Relaxed point defects in Cu2AlBS4 (I-4)

Each is one defect in a periodic cell, named by the atoms that it adds and removes. Nearby atoms may have rearranged, and its site needn't be the most stable one. Unless it was free, the lattice is the bulk crystal's, which may come from another functional.

P in place of one S atom (Al6B6Cu12PS23, charge +1), loosely relaxed in r2SCAN:
48
Lattice="2.5609 -7.6827 -4.9252 2.5609 7.6827 -4.9252 7.6827 -2.5609 4.9252" pbc="T T T"
Cu 5.123 -2.587 -7.398
Cu 5.104 2.576 -7.345
S 3.69 -3.998 -6.273
S 6.53 -1.13 -6.295
S 3.664 1.12 -6.269
Al 5.096 -5.126 -4.912
Cu 7.66 -2.502 -4.929
Al 5.092 -0.008 -4.918
Cu 7.695 2.484 -4.915
Al 5.132 5.1 -4.928
S 3.987 -6.553 -3.568
S 6.249 -3.695 -3.584
S 11.368 -3.688 -3.589
S 3.963 -1.461 -3.567
S 9.142 -1.441 -3.591
P 6.256 1.473 -3.561
S 4.022 3.659 -3.582
B 5.113 -7.692 -2.48
Cu 7.691 -5.134 -2.466
B 10.25 -2.572 -2.469
B 5.141 -2.549 -2.489
Cu 7.72 0.042 -2.54
Cu 7.685 5.117 -2.452
Cu 2.569 0.003 -2.431
B 5.13 2.546 -2.393
S 6.266 -6.575 -1.362
S 9.109 -3.688 -1.357
S 6.267 -1.383 -1.378
S 9.111 1.471 -1.361
S 9.127 -8.807 -1.348
S 4.027 -3.696 -1.323
S 1.131 -1.447 -1.335
S 3.978 1.44 -1.294
S 6.239 3.724 -1.3
Al 7.702 -7.686 -0.014
Cu 10.226 -5.137 -0.006
Al 7.704 -2.539 -0.015
Cu 0.007 0.007 -0.006
Cu 5.121 -0.04 0.019
Cu 10.216 0.032 -0.008
Al 7.665 2.581 0.008
S 8.801 -6.256 1.347
S 6.577 -3.967 1.327
S 3.673 -1.145 1.344
S 8.819 -1.126 1.35
S 6.569 1.114 1.332
B 7.696 -5.103 2.443
B 7.686 -0.004 2.457

P in place of one S atom (Al12B12Cu24PS47, charge -1), relaxed in r2SCAN:
96
Lattice="-7.6827 -7.6827 -4.9252 7.6827 -7.6827 -4.9252 5.1218 -5.1218 9.8504" pbc="T T T"
S 1.446 -14.23 -8.512
Cu 0.002 -12.81 -7.377
S 1.427 -16.49 -6.288
S -3.681 -11.366 -6.274
S 1.453 -11.351 -6.288
Cu 2.56 -17.903 -4.925
Al 0.04 -15.33 -4.887
Cu -2.536 -12.809 -4.933
Cu 2.536 -12.798 -4.92
Al 0.007 -10.282 -4.922
Al -5.107 -10.244 -4.931
Al 5.127 -10.245 -4.921
Cu 2.553 -7.693 -4.924
S 3.999 -16.788 -3.563
P 1.18 -13.905 -3.579
S -1.134 -11.659 -3.569
S 4.015 -11.668 -3.593
S -3.995 -8.808 -3.593
S 1.118 -8.829 -3.582
S 6.244 -8.805 -3.596
S -1.111 -6.557 -3.591
S 3.996 -6.56 -3.59
Cu 2.52 -15.337 -2.501
B 0.035 -12.815 -2.475
B 5.126 -12.796 -2.462
Cu 2.563 -10.262 -2.453
Cu -2.561 -10.232 -2.467
Cu 7.692 -10.24 -2.485
B -5.12 -7.685 -2.463
B 0.003 -7.691 -2.462
B 5.122 -7.68 -2.464
Cu -2.557 -5.121 -2.476
Cu 2.567 -5.122 -2.467
S 6.266 -11.669 -1.357
S -3.984 -6.553 -1.36
S 6.251 -6.585 -1.35
S 3.999 -19.042 -1.334
S -1.132 -13.913 -1.326
S 4.015 -13.913 -1.326
S 1.12 -11.655 -1.309
S -1.14 -8.79 -1.33
S 3.993 -8.808 -1.343
S 1.139 -6.569 -1.344
S -1.127 -3.684 -1.344
Cu 0.001 -15.363 -0.007
Cu 5.131 -15.365 0.003
Al -2.556 -12.805 -0.003
Al 2.557 -12.797 -0.021
Al 7.69 -12.785 -0.008
Cu 5.118 -10.257 -0.001
Cu -0.009 -10.219 0.018
Al -2.589 -7.673 0.004
Al 2.577 -7.681 0.001
Cu 0 -5.13 -0.005
S 3.686 -16.499 1.335
S 1.449 -14.234 1.334
S 6.573 -14.218 1.331
S -1.44 -11.369 1.349
S 3.675 -11.38 1.342
S 8.81 -11.37 1.342
S 6.559 -9.134 1.332
S -1.443 -6.252 1.339
S 3.698 -6.25 1.341
S 1.453 -3.998 1.323
S 1.45 -9.099 1.351
B 2.569 -15.365 2.455
B 7.687 -15.347 2.454
Cu 0.007 -12.807 2.457
Cu 5.123 -12.805 2.461
Cu 10.246 -12.795 2.468
B -2.558 -10.239 2.463
B 2.569 -10.241 2.463
B 7.677 -10.243 2.462
Cu 0 -7.674 2.465
Cu 5.152 -7.682 2.464
B 2.573 -5.119 2.458
S 3.708 -14.255 3.578
S 8.822 -14.238 3.583
S 1.438 -11.363 3.585
S 6.555 -11.374 3.586
S -1.421 -9.124 3.588
S 3.702 -9.123 3.585
S 8.808 -9.137 3.594
S 1.438 -6.234 3.583
S 3.69 -3.995 3.589
Cu -2.552 -12.801 4.922
Cu 2.572 -12.812 4.915
Al 0.007 -10.242 4.929
Al 5.131 -10.248 4.921
Al 10.233 -10.245 4.924
Cu 2.572 -7.677 4.919
S 1.126 -8.8 6.256
S 6.242 -8.813 6.265
S 4.002 -6.545 6.273
B 5.123 -7.684 7.387
S 6.258 -6.565 8.508

P in place of one S atom (Al12B12Cu24PS47, atomic moments summing to 0.7 μB), relaxed in r2SCAN:
96
Lattice="-7.6827 -7.6827 -4.9252 7.6827 -7.6827 -4.9252 5.1218 -5.1218 9.8504" pbc="T T T"
S 1.434 -14.231 -8.511
Cu -0.009 -12.809 -7.384
S 1.421 -16.491 -6.287
S -3.69 -11.362 -6.268
S 1.434 -11.381 -6.251
Cu 2.555 -17.905 -4.929
Cu -2.559 -12.801 -4.925
Cu 2.562 -12.843 -4.894
Al -0.012 -10.26 -4.91
Al 5.13 -10.234 -4.927
S 4.008 -16.794 -3.576
P 1.138 -13.907 -3.574
S -1.134 -11.667 -3.567
S 4.016 -11.657 -3.579
S -4.005 -8.809 -3.594
S 1.117 -8.818 -3.586
S 6.236 -8.8 -3.59
S -1.117 -6.555 -3.589
S 3.987 -6.546 -3.604
Cu 2.554 -15.306 -2.515
B 5.131 -12.792 -2.463
Cu -2.57 -10.234 -2.465
Cu 2.553 -10.25 -2.45
Cu 7.677 -10.243 -2.479
B -5.131 -7.689 -2.471
B 0.003 -7.684 -2.464
B 5.111 -7.67 -2.472
Cu -2.556 -5.122 -2.469
Cu 2.561 -5.117 -2.465
B 0.012 -12.799 -2.442
S -3.979 -6.57 -1.362
S 6.233 -6.564 -1.355
S 3.988 -19.041 -1.339
S -1.136 -13.912 -1.318
S 4.004 -13.903 -1.33
S 6.258 -11.676 -1.344
S 1.115 -11.649 -1.302
S -1.133 -8.797 -1.34
S 3.984 -8.796 -1.349
S 1.132 -6.562 -1.343
S -1.13 -3.682 -1.342
Al 2.552 -17.915 -0.008
Cu 5.114 -15.36 0.001
Al 2.549 -12.781 0.004
Al 7.682 -12.801 0.002
Cu 5.101 -10.253 -0.011
Cu -0.014 -10.213 0.026
Al -2.558 -7.676 -0.002
Al 2.566 -7.676 0.003
Al 7.673 -7.675 0.001
Cu -0.002 -5.125 -0.004
Al 2.56 -2.562 -0.003
S 3.676 -16.495 1.338
S 1.442 -14.233 1.338
S 6.56 -14.235 1.348
S 8.798 -11.364 1.335
S 6.531 -9.127 1.33
S -1.44 -6.248 1.343
S 3.684 -6.247 1.347
S 1.44 -3.995 1.334
S -1.442 -11.369 1.352
S 3.679 -11.37 1.353
S 1.445 -9.097 1.353
B 7.668 -10.229 2.442
B 2.561 -15.362 2.462
B 7.682 -15.372 2.47
Cu 0.002 -12.804 2.464
Cu 5.123 -12.798 2.469
Cu 10.234 -12.796 2.462
B -2.557 -10.245 2.47
B 2.561 -10.234 2.47
Cu -0.004 -7.675 2.47
Cu 5.131 -7.674 2.473
B 2.56 -5.116 2.463
S 3.696 -14.248 3.584
S 8.809 -14.245 3.586
S 1.432 -11.36 3.586
S 6.56 -11.349 3.585
S -1.43 -9.122 3.592
S 3.693 -9.116 3.591
S 8.81 -9.09 3.551
S 1.43 -6.237 3.588
S 3.686 -3.991 3.589
Cu 2.562 -12.806 4.92
Cu 7.669 -12.809 4.919
Cu 12.8 -12.801 4.921
Al 0.002 -10.245 4.93
Al 5.123 -10.239 4.925
Cu 2.558 -7.678 4.927
Cu 7.678 -7.687 4.929
Al 5.117 -5.117 4.932
S 1.12 -8.81 6.269
S 6.238 -8.809 6.269
S 3.994 -6.546 6.273
B 5.119 -7.678 7.389
S 6.25 -6.56 8.509
